Relaxed structures: amorphous SiO2/HfO2 with an oxide layer of 50% Bi and 50% Ce

Each slab has the added oxide between SiO2 below and HfO2 above. Learned potentials melted, quenched and relaxed it. DFT then relaxed only its middle, for up to 12 steps.

A slab (Bi4Ce4Hf24O110Si24), relaxed in r2SCAN:
166
Lattice="10.5 0 0 0 10.5 0 0 0 30" pbc="T T F"
O 9.397 2.346 5.426
O 8.346 4.826 5.433
O 0.727 4.237 5.459
Si 9.644 3.925 5.827
O 1.41 1.772 5.895
O 10.32 10.194 5.916
O 6.551 6.678 6.039
O 3.377 3.662 6.103
Si 10.37 1.303 6.211
Si 1.814 3.294 6.306
O 2.364 9.515 6.42
Si 7.235 5.285 6.549
O 4.699 8.564 6.644
O 6.019 4.172 6.694
Si 0.819 9.331 6.871
O 4.219 6.012 6.964
Si 5.361 7.169 7.031
Si 4.443 4.417 7.087
O 0.429 7.787 7.199
O 9.6 4.135 7.414
Si 3.451 9.07 7.548
O 9.992 1.498 7.793
O 1.483 3.366 7.904
O 7.773 5.666 8.059
O 2.749 7.837 8.386
O 0.869 9.965 8.371
Si 0.24 4.218 8.533
Si 1.226 7.245 8.548
O 4.112 3.984 8.611
O 0.948 5.666 8.644
O 5.928 7.349 8.559
O 4.053 10.207 8.551
O 8.261 8.25 8.834
Si 10.428 0.563 9.046
Si 7.391 6.896 9.023
O 6.979 0.257 9.159
Si 7.94 9.556 9.739
O 8.299 2.438 9.825
O 5.782 2.61 9.874
Si 4.242 3.048 9.902
O 9.349 10.274 9.925
O 10.128 4.125 10.025
Si 3.742 0.052 10.122
Si 6.972 1.59 10.118
O 3.432 1.656 10.093
O 0.924 7.681 10.102
O 0.7 1.407 10.208
O 7.451 6.487 10.563
O 2.589 9.583 10.714
Si 8.994 3.387 10.925
O 3.874 4.158 10.995
O 3.336 6.941 11.147
O 4.947 10.223 11.123
Si 2.121 8.093 11.154
O 7.307 9.102 11.159
O 6.991 1.121 11.682
O 7.864 4.28 11.681
Si 0.643 1.751 11.821
Si 3.914 5.555 11.793
Si 7.123 5.716 11.932
Si 6.326 10.151 11.965
O 9.738 2.548 12.064
O 1.863 2.787 12.143
O 5.508 5.654 12.206
O 1.439 8.124 12.619
O 0.669 0.508 12.819
O 2.962 5.198 13.05
Bi 10.1 6.888 12.994
O 7.719 6.303 13.318
Si 2.167 3.786 13.389
O 6.155 9.727 13.478
O 9.346 8.748 13.761
O 0.714 4.234 13.92
Bi 0.653 9.633 14.377
O 3.146 3.079 14.466
O 0.344 6.809 14.929
Ce 6.319 4.902 15.023
O 5.54 6.941 15.037
Ce 7.128 8.584 15.061
O 6.189 2.838 15.201
Bi 0.129 4.908 15.799
O 7.482 10.422 16.129
O 1.151 2.077 16.342
O 7.917 5.035 16.288
O 10.087 10.441 16.285
Ce 3.278 2.721 16.54
Bi 3.961 7.074 16.542
Hf 6.852 1.749 16.706
O 8.891 2.27 16.794
O 1.965 4.769 16.822
O 4.819 4.952 16.78
O 8.244 8.038 16.771
O 4.891 1.143 16.939
Si 10.286 1.448 16.906
O 5.289 8.704 17.055
Hf 8.624 9.586 17.842
O 6.572 3.171 18.291
Ce 8.528 4.731 18.425
O 10.418 0.982 18.511
O 10.426 6.131 18.547
O 3.076 8.892 18.525
O 10.461 8.864 18.508
Hf 4.806 10.139 18.452
O 6.921 0.441 18.564
O 3.023 0.918 18.586
O 3.331 3.571 18.625
O 10.455 3.604 18.568
O 6.671 5.996 18.697
O 3.423 6.183 18.666
Hf 1.57 4.824 18.943
Hf 5.068 4.745 18.954
Hf 1.488 10.03 19.107
O 8.274 8.533 19.604
O 5.182 8.569 19.921
Hf 10.237 7.451 20.05
Hf 6.843 1.94 20.095
O 8.434 3.333 20.136
Hf 3.313 2.197 20.19
Hf 10.223 2.267 20.179
Hf 6.788 7.334 20.191
Hf 3.332 7.544 20.167
O 4.987 0.767 20.434
O 5.112 3.3 20.383
O 1.577 3.354 20.414
O 1.52 8.606 20.514
O 1.473 0.837 20.649
O 8.599 0.903 20.647
O 1.572 6.115 20.562
O 4.993 6.067 20.646
O 8.594 6.174 20.598
O 3.293 1.991 22.255
O 6.793 1.993 22.256
O 10.287 1.995 22.258
O 3.292 7.242 22.267
O 6.794 7.245 22.269
O 10.285 7.246 22.27
O 3.295 4.717 22.459
O 6.796 4.718 22.461
O 10.295 4.719 22.463
O 3.294 9.964 22.453
O 6.795 9.965 22.456
O 10.294 9.966 22.456
Hf 1.544 0.58 22.739
Hf 5.046 0.579 22.739
Hf 8.544 0.583 22.741
Hf 1.545 5.832 22.753
Hf 5.047 5.831 22.752
Hf 8.544 5.835 22.756
Hf 3.295 3.242 23.842
Hf 6.796 3.242 23.844
Hf 10.295 3.243 23.845
Hf 3.295 8.498 23.848
Hf 6.795 8.497 23.85
Hf 10.293 8.499 23.851
O 1.544 1.949 24.209
O 5.045 1.948 24.211
O 8.543 1.95 24.216
O 1.542 7.203 24.223
O 5.044 7.202 24.224
O 8.542 7.203 24.231
O 1.548 4.39 24.276
O 5.045 4.389 24.274
O 8.546 4.391 24.277
O 1.546 9.645 24.27
O 5.043 9.645 24.271
O 8.545 9.646 24.273

A slab (Bi4Ce4Hf24O110Si24), relaxed in r2SCAN:
166
Lattice="10.5 0 0 0 10.5 0 0 0 30" pbc="T T F"
O 9.19 0.723 5.486
O 6.332 1.3 5.466
O 3.861 0.31 5.629
O 1.359 10.039 5.712
O 3.289 8.157 5.893
O 3.444 5.372 6.045
Si 7.74 1.018 6.24
Si 4.929 1.329 6.319
Si 2.856 9.693 6.275
Si 10.483 0.13 6.357
O 4.402 2.863 6.399
Si 3.821 6.833 6.672
O 5.456 6.79 6.689
O 1.947 3.514 7.045
Si 3.469 4.04 6.995
O 7.414 4.981 6.959
O 7.447 10.14 7.022
O 8.003 7.577 7.055
O 0.426 1.409 7.228
O 7.867 2.301 7.227
O 9.841 3.925 7.193
O 9.927 9.384 7.231
Si 6.879 6.454 7.383
Si 0.567 2.962 7.619
Si 8.284 3.799 7.654
Si 8.409 9.022 7.66
O 5.157 0.792 7.853
O 3.045 9.826 7.905
O 3.082 6.84 8.15
O 3.98 4.497 8.5
O 5.314 8.679 8.673
Si 4.472 10.071 8.679
O 6.716 6.516 9.003
O 0.556 2.949 9.237
O 8.104 3.951 9.246
Si 3.408 5.796 9.331
O 8.279 9.181 9.252
O 9.466 1.04 9.546
Si 5.728 7.517 9.818
O 4.115 0.017 10.184
Si 0.289 1.721 10.236
O 4.519 6.529 10.249
Si 8.589 10.4 10.235
O 1.544 0.706 10.278
O 2.134 5.558 10.286
Si 7.382 4.079 10.658
O 7.205 0.459 10.834
O 5.953 3.468 10.827
O 0.358 7.566 10.767
Si 2.933 0.624 11.133
O 6.408 7.951 11.207
Si 1.395 6.457 11.43
O 9.519 9.842 11.43
O 3.231 2.126 11.642
O 10.386 2.183 11.724
O 8.158 4.689 11.85
Si 10.071 8.413 11.899
O 2.543 7.406 12.167
O 2.723 10.075 12.344
Si 6.967 0.551 12.446
O 8.769 7.595 12.425
O 0.587 5.604 12.501
Bi 4.761 3.034 12.674
Si 7.164 7.973 12.655
O 5.543 1.146 12.799
O 8.177 1.471 13.028
Si 2.201 8.748 13.082
O 7.066 9.55 13.083
Si 9.758 1.936 13.2
O 0.551 8.698 13.154
Ce 9.236 5.336 13.825
O 6.807 6.972 13.823
O 9.834 3.302 14.033
O 10.49 0.839 14.134
O 2.796 8.575 14.548
Bi 2.792 5.893 14.67
O 3.345 3.82 14.914
Bi 8.877 10.106 15.193
O 0.262 5.658 15.261
O 7.577 4.701 15.388
O 5.631 2.057 15.623
O 4.602 6.65 15.588
O 8.514 1.581 16.025
O 2.453 1.272 16.238
Ce 6.616 6.776 16.171
O 8.371 8.023 16.207
Ce 0.439 1.819 16.416
Hf 3.899 2.689 16.433
Hf 7.157 3.016 16.434
O 2.271 6.555 16.654
Ce 3.515 8.527 16.701
O 5.584 8.77 16.732
O 10.324 10.175 16.719
O 9.697 3.946 17.183
O 5.394 4 17.23
Hf 0.709 5.36 17.197
O 2.074 3.69 17.457
O 10.449 6.783 18.341
Bi 9.08 8.798 18.314
O 4.274 7.42 18.518
O 4.014 10.083 18.466
O 7.323 10.169 18.52
O 0.077 1.944 18.606
O 7.379 2.404 18.574
O 7.22 7.484 18.599
O 3.787 2.401 18.669
O 7.423 4.815 18.766
Hf 5.707 8.997 18.937
Si 2.37 3.569 19.147
Hf 9.136 3.625 19.109
Hf 5.59 3.797 19.236
O 0.937 4.565 19.38
O 3.532 4.69 19.5
Hf 3.789 0.851 20.085
Hf 7.422 0.962 20.143
Hf 7.463 6.296 20.231
O 9.21 10.37 20.243
Hf 0.355 0.943 20.315
Hf 0.278 6.36 20.296
Hf 3.987 6.523 20.253
O 2.033 10.43 20.288
O 5.632 10.43 20.428
O 2.12 2.556 20.493
O 9.165 5.091 20.51
O 5.688 5.294 20.54
O 2.113 7.245 20.643
O 5.686 2.412 20.676
O 9.081 2.373 20.724
O 9.159 7.613 20.664
O 5.643 7.784 20.704
O 0.387 1.265 22.354
O 3.884 1.266 22.355
O 7.386 1.265 22.355
O 0.388 6.516 22.358
O 3.885 6.515 22.359
O 7.383 6.517 22.359
O 0.385 3.787 22.547
O 7.386 3.787 22.549
O 0.385 9.037 22.549
O 3.888 9.039 22.548
O 3.885 3.787 22.551
O 7.384 9.037 22.552
Hf 2.134 2.669 22.839
Hf 5.635 2.67 22.84
Hf 9.135 2.669 22.839
Hf 2.136 7.92 22.842
Hf 5.634 7.918 22.845
Hf 9.135 7.919 22.843
Hf 0.386 0.004 23.935
Hf 3.887 0.004 23.937
Hf 7.386 0.003 23.938
Hf 0.386 5.253 23.937
Hf 3.884 5.253 23.94
Hf 7.385 5.253 23.938
O 2.134 1.293 24.312
O 5.636 1.287 24.307
O 9.135 1.289 24.308
O 2.135 6.544 24.315
O 5.632 6.538 24.314
O 9.135 6.54 24.312
O 2.132 4.102 24.366
O 5.636 4.098 24.369
O 9.136 4.1 24.366
O 5.634 9.347 24.373
O 9.136 9.35 24.37
O 2.136 9.353 24.365

A slab (Bi4Ce4Hf24O110Si24), relaxed in r2SCAN:
166
Lattice="10.5 0 0 0 10.5 0 0 0 30" pbc="T T F"
O 3.067 4.83 5.457
O 4.667 7.1 5.526
O 5.625 4.54 5.577
O 2.52 8.545 5.653
O 5.421 1.825 5.838
O 1.335 2.779 5.867
O 0.708 10.421 5.91
Si 4.436 5.567 5.971
O 0.04 7.7 5.987
O 4.965 9.688 5.97
O 9.241 5.176 6.098
O 7.597 3.036 6.337
Si 4.02 8.399 6.262
O 3.071 0.876 6.359
Si 5.995 3.208 6.442
Si 1.106 8.886 6.37
Si 1.522 1.25 6.473
Si 2.011 4.146 6.499
Si 4.64 0.647 6.604
Si 10.241 6.297 6.765
O 1.077 5.396 6.953
Si 8.636 4.002 7.067
O 4.352 5.691 7.592
O 9.753 3.099 7.808
O 2.792 3.655 7.853
O 3.855 8.33 7.892
O 1.115 1.322 8.018
O 5.402 3.393 7.967
O 1.316 8.785 7.997
O 5.012 0.699 8.188
O 7.817 4.798 8.223
O 9.558 6.74 8.185
Si 4.153 4.334 8.451
Si 10.461 2.067 8.826
Si 2.661 8.774 8.914
Si 8.626 5.834 9.153
O 2.976 10.239 9.524
Si 4.355 0.581 9.64
O 9.476 0.97 9.555
O 0.74 2.828 10.034
O 4.107 4.762 9.986
O 9.509 4.871 10.102
O 7.707 6.741 10.128
O 2.682 7.775 10.184
O 3.965 1.99 10.357
O 5.407 10.358 10.634
O 0.088 9.376 10.833
Si 9.647 0.215 11.005
Si 4.453 5.104 11.521
O 0.134 6.671 11.516
Si 0.697 2.663 11.637
Si 9.838 5.273 11.627
O 5.925 5.685 11.727
Si 7.299 6.504 11.699
Si 3.037 7.765 11.778
O 8.318 10.266 11.774
O 10.335 1.339 11.99
Si 3.708 2.272 11.95
Si 0.209 8.225 11.998
O 3.416 6.209 12.117
Si 5.107 10.109 12.215
O 2.149 2.426 12.268
O 4.417 3.689 12.318
O 0.107 4.029 12.294
O 4.22 8.749 12.254
O 8.434 5.55 12.402
O 7.163 7.872 12.485
O 1.728 8.266 12.593
O 4.277 0.962 12.755
O 9.585 8.529 13.088
Si 7.885 9.253 13.051
O 6.365 10.114 13.176
O 8.08 9.404 14.696
O 3.737 2.833 14.937
Bi 10.352 10.355 15.132
O 1.165 4.427 15.187
Bi 0.991 6.509 15.346
Ce 5.087 1.219 15.491
O 1.547 9.139 15.542
Bi 4.748 4.728 15.572
O 4.82 9.546 15.603
O 6.271 3.271 15.842
Ce 1.875 2.898 16.378
Bi 8.205 4.371 16.353
O 0.04 1.614 16.465
O 2.863 6.765 16.509
O 6.768 5.859 16.618
O 9.921 6.124 16.674
O 6.68 0.584 16.807
O 3.233 0.956 16.776
Ce 3.2 9.019 16.832
Ce 7.38 8.987 16.779
O 9.6 9.767 16.953
O 3.416 4.294 17.162
O 5.739 7.972 18.048
O 8.346 2.099 18.426
O 1.165 4.703 18.443
O 1.701 9.992 18.432
Hf 10.03 0.876 18.463
O 8.343 4.794 18.483
Hf 2.883 5.899 18.511
O 1.257 7.288 18.511
O 8.402 7.447 18.475
O 1.398 2.038 18.578
O 4.881 2.278 18.562
O 4.785 10.232 18.616
O 8.057 10.066 18.692
O 4.889 5.329 18.797
Hf 10.095 6.21 18.8
Hf 6.671 6.25 18.806
Hf 6.55 1.042 18.905
Hf 3.178 1.015 18.991
O 3.357 7.72 19.586
Hf 1.413 8.758 19.999
Hf 4.999 8.813 20.044
Hf 1.287 3.476 20.11
Hf 8.393 3.465 20.098
Hf 4.87 3.686 20.07
Hf 8.425 8.734 20.144
O 10.077 2.333 20.219
O 10.127 7.618 20.348
O 10.193 10.141 20.251
O 3.13 2.482 20.393
O 6.62 2.475 20.354
O 2.961 4.978 20.433
O 6.649 7.628 20.39
O 10.071 4.913 20.493
O 6.705 4.958 20.508
O 3.094 10.144 20.576
O 6.53 10.258 20.573
O 1.359 3.803 22.183
O 4.856 3.801 22.185
O 8.356 3.802 22.183
O 1.358 9.053 22.182
O 4.857 9.052 22.183
O 8.358 9.053 22.18
O 1.359 1.08 22.376
O 4.859 1.079 22.377
O 8.358 1.079 22.376
O 1.359 6.33 22.377
O 4.858 6.328 22.38
O 8.359 6.329 22.376
Hf 3.107 5.215 22.669
Hf 6.608 5.215 22.668
Hf 10.109 5.216 22.667
Hf 3.108 10.466 22.667
Hf 6.608 10.466 22.666
Hf 10.109 10.467 22.665
Hf 1.359 2.551 23.766
Hf 4.859 2.551 23.767
Hf 8.358 2.551 23.767
Hf 1.359 7.803 23.767
Hf 4.859 7.802 23.767
Hf 8.359 7.802 23.764
O 3.106 3.846 24.143
O 6.608 3.847 24.142
O 10.108 3.845 24.14
O 3.106 9.097 24.14
O 6.609 9.097 24.139
O 10.107 9.096 24.137
O 3.109 1.404 24.191
O 6.608 1.406 24.191
O 10.108 1.404 24.19
O 3.108 6.655 24.192
O 6.61 6.657 24.19
O 10.108 6.655 24.191

A slab (Bi4Ce4Hf24O110Si24), relaxed in r2SCAN:
166
Lattice="10.5 0 0 0 10.5 0 0 0 30" pbc="T T F"
O 4.816 9.271 5.401
O 5.303 1.534 5.527
O 2.946 6.941 5.624
O 7.318 10.379 5.612
O 1.127 8.597 5.715
O 5.71 4.229 5.828
Si 5.718 0.02 5.975
O 1.994 0.681 6.045
O 5.503 6.865 6.109
Si 4.252 7.87 6.117
O 0.053 6.23 6.191
O 7.854 5.862 6.327
Si 1.434 7.113 6.31
O 9.991 10.393 6.318
Si 5.011 2.874 6.409
O 3.381 3.003 6.375
O 0.699 2.908 6.485
Si 1.025 9.971 6.544
Si 8.499 0.38 6.624
O 8.59 2.023 6.602
Si 6.28 5.552 6.616
Si 2.096 2.129 6.801
Si 9.253 5.872 7.159
Si 9.8 2.844 7.332
O 5.594 0.103 7.598
O 3.852 8.416 7.584
O 9.397 4.352 7.698
O 1.685 7.072 7.93
O 5.571 2.79 7.954
O 1.512 9.627 8.074
O 8.112 10.235 8.068
O 6.005 5.307 8.217
O 2.183 1.842 8.405
O 9.069 6.907 8.423
Si 2.499 8.381 8.465
O 10.091 1.973 8.668
Si 6.66 10.375 8.78
Si 5.738 3.947 9.093
Si 1.003 2.059 9.483
O 6.423 8.96 9.496
O 6.513 0.981 9.977
O 7.033 3.528 9.973
O 1.074 3.597 9.973
Si 8.903 6.735 10.02
O 2.877 8.295 10.016
O 4.444 4.046 10.067
O 9.546 5.332 10.491
O 7.344 6.795 10.536
O 1.155 1.024 10.729
O 9.665 8.007 10.681
Si 6.611 8.215 10.907
Si 6.875 2.237 10.97
Si 0.328 4.523 11.046
O 1.399 5.652 11.507
O 5.122 8.193 11.533
Si 3.535 8.501 11.476
Si 4.241 3.463 11.582
O 3.192 2.239 11.665
Si 2.281 0.926 11.914
O 8.152 1.874 11.854
O 3.153 10.034 11.91
O 5.648 2.724 11.973
O 7.603 8.915 11.996
Si 9.228 8.645 12.12
O 10.399 3.684 12.356
O 3.699 4.721 12.488
O 2.967 7.408 12.536
O 9.995 10 12.508
Si 2.502 5.845 12.681
O 9.624 7.503 13.245
O 1.608 1.067 13.396
Ce 9.545 1.536 13.398
O 8.154 4.422 13.978
Ce 10.026 5.209 14.062
O 1.712 5.75 14.094
O 10.284 3.037 14.886
Bi 0.232 8.62 14.882
O 7.875 1.719 15.037
O 9.12 9.899 14.961
Bi 2.828 0.962 15.246
Hf 7.521 3.637 15.709
O 9.76 6.97 15.897
O 2.461 2.781 15.961
O 5.608 3.544 16.194
O 1.049 0.54 16.268
Bi 7.665 10.438 16.308
O 7.662 5.567 16.405
Hf 0.514 2.67 16.734
Bi 3.084 7.046 16.728
Si 8.578 6.732 17.028
O 1.505 8.358 17.007
O 8.94 3.298 17.184
O 0.991 4.489 17.334
O 4.375 8.563 17.264
O 7.859 8.113 17.495
O 9.177 10.474 17.836
Ce 4.941 3.717 18.184
O 9.185 6.065 18.428
O 6.751 2.527 18.492
Ce 1.078 10.004 18.509
O 3.173 0.512 18.635
O 3.112 5.92 18.645
O 0.427 1.824 18.653
O 2.983 3.094 18.783
O 6.515 5.168 18.877
O 6.437 10.309 18.896
Hf 8.258 4.031 18.954
Hf 4.512 9.512 19.02
Hf 1.578 4.457 19.181
Hf 8.274 9.319 19.264
O 10.201 8.499 19.557
O 2.667 8.642 19.629
O 10.149 4.164 19.769
O 5.083 7.861 20.066
Hf 6.588 1.423 20.279
O 4.935 2.644 20.308
Hf 9.762 6.647 20.31
Hf 3.115 1.696 20.37
O 8.304 2.608 20.44
Hf 6.427 6.402 20.445
Hf 3.217 6.941 20.445
O 7.964 7.741 20.441
Hf 10.347 2.165 20.572
O 1.302 6.029 20.631
O 8.214 0.082 20.845
O 1.222 0.465 20.762
O 4.68 0.179 20.851
O 1.604 3.1 20.867
O 8.203 5.329 20.896
O 4.653 5.481 20.932
O 3.003 1.392 22.51
O 6.499 1.388 22.511
O 10.004 1.387 22.516
O 3.005 6.641 22.518
O 6.501 6.638 22.52
O 10 6.637 22.52
O 2.998 4.115 22.712
O 6.499 4.114 22.712
O 10.004 4.111 22.711
O 2.999 9.366 22.715
O 6.502 9.36 22.71
O 10 9.362 22.707
Hf 1.251 5.226 23.005
Hf 4.749 5.228 23.005
Hf 8.253 5.227 23.003
Hf 1.249 10.478 22.997
Hf 4.752 10.475 22.998
Hf 8.25 10.476 22.997
Hf 3 2.639 24.097
Hf 6.499 2.64 24.095
Hf 10.001 2.641 24.098
Hf 3 7.891 24.102
Hf 6.502 7.889 24.102
Hf 10.001 7.894 24.099
O 1.258 1.345 24.47
O 4.752 1.345 24.47
O 8.244 1.348 24.467
O 1.249 3.785 24.53
O 4.746 3.785 24.526
O 8.252 3.788 24.523
O 1.257 6.598 24.474
O 4.751 6.595 24.48
O 8.252 6.597 24.476
O 1.246 9.038 24.524
O 4.752 9.035 24.523
O 8.252 9.039 24.523

A slab (Bi4Ce4Hf24O110Si24), relaxed in r2SCAN:
166
Lattice="10.5 0 0 0 10.5 0 0 0 30" pbc="T T F"
O 3.835 1.949 5.479
O 5.42 7.312 5.478
O 7.179 9.641 5.639
O 4.566 9.791 5.561
O 4.214 4.76 5.726
O 2.009 0.063 5.912
O 2.869 7.014 6.017
O 0.617 8.298 5.969
Si 5.799 8.831 6.044
O 9.753 10.49 5.971
Si 3.579 0.453 6.122
O 0.619 5.64 6.105
Si 4.319 6.324 6.221
O 7.817 1.751 6.328
Si 3.627 3.347 6.325
Si 8.202 0.136 6.451
O 2.006 3.444 6.502
Si 0.658 9.84 6.467
O 9.778 3.491 6.613
Si 1.352 7.005 6.565
Si 0.667 4.243 6.935
Si 8.435 2.931 7.313
O 5.976 8.555 7.637
O 3.978 0.544 7.7
O 4.425 3.103 7.721
O 7.401 4.099 7.836
O 4.625 6.351 7.824
O 8.092 10.269 8.046
O 0.725 9.852 8.076
O 1.272 7.04 8.199
O 0.771 4.534 8.534
Si 4.677 1.736 8.559
Si 5.634 7.336 8.65
O 8.822 2.155 8.68
O 6.238 1.427 8.883
Si 7.788 0.97 9.094
O 6.863 6.361 9.1
Si 7.173 4.788 9.283
Si 1.041 5.913 9.359
Si 1.107 9.568 9.607
O 4.956 8.015 9.937
O 2.346 8.563 9.882
O 3.922 1.791 9.984
O 5.846 4.166 9.958
O 8.476 4.487 10.215
O 10.252 6.449 10.169
O 1.629 0.467 10.279
O 2.214 5.717 10.43
O 10.257 9.073 10.379
O 7.776 0.785 10.714
Si 3.68 8.481 10.81
Si 3.075 0.896 11.01
Si 9.88 7.681 11.158
O 3.869 10.003 11.371
O 8.283 7.499 11.507
O 0.287 3.513 11.581
Si 9.275 4.028 11.564
Si 5.553 4.224 11.558
O 4.056 4.688 11.846
Si 2.901 5.827 11.908
Si 7.272 1.673 12.023
O 5.95 2.703 12.025
O 3.503 7.365 11.967
O 6.556 5.399 12.113
O 8.459 2.787 12.215
O 2.554 1.733 12.273
Bi 0.411 1.453 12.388
O 0.234 7.674 12.522
O 9.121 5.299 12.623
Si 7.799 6.32 12.552
O 2.021 5.582 13.236
O 7.171 0.875 13.371
O 7.624 6.903 14.02
Bi 0.272 6.427 14.2
O 1.005 1.122 14.35
O 5.057 4.177 14.42
Bi 7.949 8.932 14.687
O 4.621 1.582 14.937
Ce 6.668 2.839 14.862
Ce 2.753 2.711 15.094
O 8.775 3.315 15.139
O 9.996 8.472 15.085
O 0.814 3.525 15.696
Bi 5.069 5.651 16.037
Ce 0.773 10.06 16.117
O 6.949 1.145 16.281
Si 9.888 2.951 16.26
O 7.097 8.347 16.423
O 2.144 8.53 16.41
O 2.563 1.006 16.523
Ce 4.965 0.227 16.564
O 3.377 4.344 16.562
O 6.648 4.402 16.603
O 9.744 1.343 16.651
O 9.538 3.61 17.731
O 4.582 1.9 17.944
O 9.101 9.678 18.04
Hf 8.006 0.975 18.074
O 3.77 6.496 18.113
O 8.946 6.441 18.188
O 1.235 6.407 18.266
O 6.416 6.396 18.267
O 3.822 9.831 18.255
O 6.482 10.03 18.291
O 1.646 2.899 18.405
Hf 2.514 4.79 18.409
Hf 7.752 8.091 18.439
O 1.277 9.996 18.372
Hf 7.762 4.723 18.464
Hf 2.512 8.113 18.502
O 7.119 2.758 18.58
Hf 2.632 1.127 18.71
O 9.36 1.27 19.595
O 4.092 4.427 19.588
Hf 5.428 2.701 19.747
Hf 0.013 2.995 19.744
Hf 5.105 6.352 19.776
Hf 10.325 6.404 19.773
Hf 10.329 9.887 19.804
Hf 5.174 9.871 19.885
O 9.248 4.608 19.998
O 3.974 8.099 20.023
O 9.214 8.159 20.023
O 3.993 1.121 20.202
O 1.302 4.696 20.212
O 6.524 4.668 20.198
O 6.524 8.141 20.172
O 1.25 8.161 20.18
O 6.554 1.022 20.307
O 1.262 1.153 20.285
O 0.139 2.872 21.904
O 5.385 2.888 21.902
O 0.143 6.375 21.905
O 5.388 6.378 21.903
O 0.136 9.881 21.898
O 5.387 9.876 21.895
O 2.664 2.882 22.102
O 7.913 2.882 22.097
O 2.666 6.379 22.098
O 7.918 6.376 22.092
O 2.663 9.881 22.09
O 7.91 9.877 22.102
Hf 1.548 1.13 22.384
Hf 6.801 1.13 22.384
Hf 1.551 4.63 22.39
Hf 6.797 4.63 22.387
Hf 1.551 8.13 22.382
Hf 6.8 8.125 22.384
Hf 4.134 2.881 23.488
Hf 9.385 2.877 23.486
Hf 4.136 6.38 23.488
Hf 9.384 6.376 23.485
Hf 4.134 9.879 23.479
Hf 9.387 9.877 23.483
O 0.178 1.125 23.858
O 2.987 1.128 23.91
O 5.427 1.131 23.851
O 8.238 1.13 23.911
O 0.177 4.625 23.86
O 2.987 4.633 23.919
O 5.428 4.633 23.862
O 8.236 4.63 23.914
O 0.178 8.132 23.852
O 2.987 8.134 23.909
O 5.428 8.13 23.855
O 8.238 8.123 23.911
